Relaxed structures: Al3Sc(111) on Al2O3(11−20) (corundum structure)

The metal film is strained to fit the substrate, and the learned potential PET-MAD placed it. DFT then relaxed the substrate's upper half and the film's two nearest planes, with the rest of the film rigid.

The substrate's slab alone (64 Al and 96 O atoms), relaxed in r2SCAN+rVV10:
160
Lattice="-1.0413 -10.1879 0 13.451 -5.094 0 0 0 28.8754" pbc="T T F"
O 4.197 -10.191 5.5
O 11.182 -10.191 5.5
O 4.717 -5.097 5.5
O 11.703 -5.097 5.5
O 8.407 -13.473 5.753
O 6.454 -11.997 5.753
O 1.941 -8.379 5.753
O 8.927 -8.379 5.753
O -0.011 -6.903 5.753
O 6.975 -6.903 5.753
O 2.462 -3.285 5.753
O 0.51 -1.809 5.753
Al 10.018 -13.955 6.387
Al 4.842 -11.52 6.388
Al 11.828 -11.52 6.388
Al 3.552 -8.861 6.387
Al 10.538 -8.861 6.387
Al 5.362 -6.426 6.388
Al 12.348 -6.426 6.388
Al 4.073 -3.767 6.387
Al 8.192 -11.796 6.476
Al 0.203 -8.582 6.475
Al 7.189 -8.581 6.475
Al 1.727 -6.702 6.476
Al 8.713 -6.702 6.476
Al 0.724 -3.488 6.475
Al 7.71 -3.488 6.475
Al 2.247 -1.608 6.476
O 11.893 -13.505 7.044
O 9.952 -11.966 7.046
O 5.427 -8.411 7.044
O 12.413 -8.411 7.044
O 3.487 -6.872 7.046
O 10.473 -6.872 7.046
O 5.948 -3.317 7.044
O 4.008 -1.778 7.046
O 0.705 -10.188 7.277
O 7.691 -10.188 7.277
O 1.225 -5.094 7.277
O 8.211 -5.094 7.277
O 7.43 -12.735 7.971
O 0.965 -7.641 7.971
O 7.95 -7.641 7.971
O 1.485 -2.547 7.971
O 5.194 -10.949 8.097
O 12.18 -10.949 8.097
O 3.201 -9.427 8.097
O 10.187 -9.427 8.097
O 5.715 -5.855 8.097
O 12.701 -5.855 8.097
O 3.722 -4.333 8.097
O 10.707 -4.333 8.097
Al 11.471 -14.218 8.76
Al 3.39 -11.252 8.76
Al 10.376 -11.252 8.76
Al 6.857 -11.209 8.82
Al 1.538 -9.167 8.821
Al 8.524 -9.167 8.821
Al 5.006 -9.124 8.76
Al 11.991 -9.124 8.76
Al 3.91 -6.158 8.76
Al 10.896 -6.158 8.76
Al 0.392 -6.115 8.82
Al 7.378 -6.115 8.82
Al 2.059 -4.073 8.821
Al 9.045 -4.073 8.821
Al 5.526 -4.03 8.76
Al 0.912 -1.021 8.82
O 1.696 -10.968 9.521
O 8.682 -10.968 9.521
O -0.285 -9.407 9.521
O 6.7 -9.407 9.521
O 2.216 -5.874 9.521
O 9.202 -5.874 9.521
O 0.235 -4.314 9.521
O 7.221 -4.314 9.521
O 10.924 -12.735 9.713
O 4.458 -7.641 9.713
O 11.444 -7.641 9.713
O 4.979 -2.547 9.713
O 4.198 -10.188 10.282
O 11.184 -10.188 10.282
O 4.719 -5.094 10.282
O 11.704 -5.094 10.282
O 8.42 -13.522 10.479
O 6.44 -11.948 10.479
O 1.955 -8.428 10.479
O 8.941 -8.428 10.479
O -0.025 -6.854 10.479
O 6.961 -6.854 10.479
O 2.476 -3.334 10.479
O 0.496 -1.76 10.479
Al 10.117 -13.8 11.224
Al 4.744 -11.671 11.224
Al 8.264 -11.712 11.157
Al 11.73 -11.671 11.224
Al 0.131 -8.664 11.158
Al 3.651 -8.706 11.224
Al 7.117 -8.664 11.158
Al 10.637 -8.706 11.224
Al 1.799 -6.618 11.157
Al 5.265 -6.577 11.224
Al 8.785 -6.618 11.157
Al 12.25 -6.577 11.224
Al 0.652 -3.57 11.158
Al 4.172 -3.612 11.224
Al 7.638 -3.57 11.158
Al 2.32 -1.524 11.157
O 11.919 -13.497 11.88
O 9.928 -11.973 11.88
O 5.454 -8.403 11.88
O 12.44 -8.403 11.88
O 3.463 -6.879 11.88
O 10.448 -6.879 11.88
O 5.974 -3.309 11.88
O 3.983 -1.786 11.88
O 0.705 -10.188 12.009
O 7.691 -10.188 12.009
O 1.226 -5.094 12.009
O 8.211 -5.094 12.009
O 7.43 -12.735 12.713
O 0.965 -7.641 12.713
O 7.951 -7.641 12.713
O 1.486 -2.548 12.713
O 5.167 -10.958 12.94
O 12.152 -10.958 12.94
O 3.229 -9.419 12.938
O 10.215 -9.419 12.938
O 5.687 -5.864 12.94
O 12.673 -5.864 12.94
O 3.749 -4.325 12.938
O 10.735 -4.325 12.938
Al 6.929 -11.13 13.507
Al 1.467 -9.247 13.507
Al 8.453 -9.247 13.507
Al 0.464 -6.036 13.507
Al 7.45 -6.036 13.507
Al 1.988 -4.153 13.507
Al 8.973 -4.153 13.507
Al 0.985 -0.942 13.507
Al 11.568 -14.068 13.594
Al 3.293 -11.405 13.595
Al 10.279 -11.405 13.595
Al 5.103 -8.973 13.594
Al 12.088 -8.973 13.594
Al 3.814 -6.311 13.595
Al 10.8 -6.311 13.595
Al 5.623 -3.88 13.594
O 1.683 -10.924 14.23
O 8.669 -10.924 14.23
O -0.272 -9.453 14.23
O 6.714 -9.453 14.23
O 2.204 -5.83 14.23
O 9.189 -5.83 14.23
O 0.249 -4.359 14.23
O 7.234 -4.359 14.23
O 10.923 -12.736 14.48
O 4.458 -7.643 14.48
O 11.444 -7.642 14.48
O 4.979 -2.549 14.48

The strained film alone (60 Al and 20 Sc atoms), relaxed in r2SCAN+rVV10:
80
Lattice="-1.0413 -10.1879 0 13.451 -5.094 0 0 0 28.8754" pbc="T T F"
Al -0.501 -9.44 16.396
Al 5.088 -9.44 16.396
Al 10.677 -9.44 16.396
Al 2.814 -4.346 16.396
Al 8.403 -4.346 16.396
Al 10.176 -14.388 16.513
Al 6.098 -12.066 16.504
Al 11.686 -12.066 16.504
Al 2.313 -9.295 16.513
Al 7.902 -9.295 16.513
Al 3.824 -6.972 16.504
Al 9.413 -6.972 16.504
Al 0.04 -4.2 16.513
Al 5.628 -4.201 16.513
Al 1.55 -1.878 16.504
Sc 8.913 -11.921 16.601
Sc 1.051 -6.827 16.601
Sc 6.64 -6.827 16.601
Sc 12.228 -6.827 16.601
Sc 4.366 -1.733 16.601
Al 7.481 -12.888 18.892
Al 10.31 -12.823 18.918
Sc 0.831 -10.301 18.941
Sc 6.42 -10.301 18.941
Sc 12.008 -10.301 18.941
Al 3.63 -10.218 18.891
Al 9.219 -10.218 18.891
Al -0.382 -7.794 18.892
Al 5.207 -7.794 18.892
Al 10.796 -7.794 18.892
Al 2.448 -7.729 18.918
Al 8.036 -7.729 18.918
Sc 4.146 -5.207 18.941
Sc 9.735 -5.207 18.941
Al 1.356 -5.124 18.891
Al 6.945 -5.124 18.891
Al 12.534 -5.124 18.891
Al 2.933 -2.7 18.892
Al 0.174 -2.635 18.918
Al 5.763 -2.635 18.918
Al 8.87 -13.698 21.299
Sc 11.665 -13.698 21.299
Al 2.145 -11.151 21.299
Al 4.939 -11.151 21.299
Al 7.733 -11.151 21.299
Al 10.528 -11.151 21.299
Al 1.008 -8.604 21.299
Sc 3.802 -8.604 21.299
Al 6.597 -8.604 21.299
Sc 9.391 -8.604 21.299
Al 12.185 -8.604 21.299
Al -0.129 -6.057 21.299
Al 2.665 -6.057 21.299
Al 5.46 -6.057 21.299
Al 8.254 -6.057 21.299
Al 11.048 -6.057 21.299
Sc 1.529 -3.51 21.299
Al 4.323 -3.51 21.299
Sc 7.117 -3.51 21.299
Al 0.392 -0.963 21.299
Al 6.249 -12 23.654
Sc 9.044 -12 23.654
Al 11.838 -12 23.654
Al -0.476 -9.453 23.654
Al 2.318 -9.453 23.654
Al 5.113 -9.453 23.654
Al 7.907 -9.453 23.654
Al 10.701 -9.453 23.654
Sc 1.181 -6.906 23.654
Al 3.976 -6.906 23.654
Sc 6.77 -6.906 23.654
Al 9.564 -6.906 23.654
Sc 12.359 -6.906 23.654
Al 0.045 -4.359 23.654
Al 2.839 -4.359 23.654
Al 5.633 -4.359 23.654
Al 8.428 -4.359 23.654
Al 11.222 -4.359 23.654
Al 1.702 -1.812 23.654
Sc 4.496 -1.812 23.654
